Relaxed structures: Ti2Mo2Ru

In Ti2Mo2Ru, every Ru atom was replaced by Cu, Rh or Pt. Each began in the structure of Ti2Mo2Ru, and the atoms and the lattice relaxed within its symmetry.

Ti2Mo2Ru (I4/mmm), relaxed in rMS-RPBEl (VASP):
{"group": "I4/mmm", "cell": {"a": 3.114, "c": 15.719}, "sites": [["Mo", "4e", 0, 0, 0.2031], ["Ru", "2a", 0, 0, 0], ["Ti", "4e", 0, 0, 0.4034]]}

Ti2Mo2Cu (I4/mmm), relaxed in PBEsol (our DFT code):
{"group": "I4/mmm", "cell": {"a": 3.116, "c": 15.262}, "sites": [["Cu", "2a", 0, 0, 0], ["Mo", "4e", 0, 0, 0.2009], ["Ti", "4e", 0, 0, 0.4029]]}

Ti2Mo2Cu (I4/mmm), relaxed in rMS-RPBEl (VASP):
{"group": "I4/mmm", "cell": {"a": 3.141, "c": 15.465}, "sites": [["Cu", "2a", 0, 0, 0], ["Mo", "4e", 0, 0, 0.2015], ["Ti", "4e", 0, 0, 0.4026]]}

Ti2Mo2Rh (I4/mmm), relaxed in rMS-RPBEl (VASP):
{"group": "I4/mmm", "cell": {"a": 3.121, "c": 15.754}, "sites": [["Mo", "4e", 0, 0, 0.2023], ["Rh", "2a", 0, 0, 0], ["Ti", "4e", 0, 0, 0.4009]]}

Ti2Mo2Pt (I4/mmm), relaxed in PBEsol (our DFT code):
{"group": "I4/mmm", "cell": {"a": 3.146, "c": 15.431}, "sites": [["Mo", "4e", 0, 0, 0.2014], ["Pt", "2a", 0, 0, 0], ["Ti", "4e", 0, 0, 0.3996]]}

Ti2Mo2Pt (I4/mmm), relaxed in rMS-RPBEl (VASP):
{"group": "I4/mmm", "cell": {"a": 3.17, "c": 15.553}, "sites": [["Mo", "4e", 0, 0, 0.2017], ["Pt", "2a", 0, 0, 0], ["Ti", "4e", 0, 0, 0.4002]]}
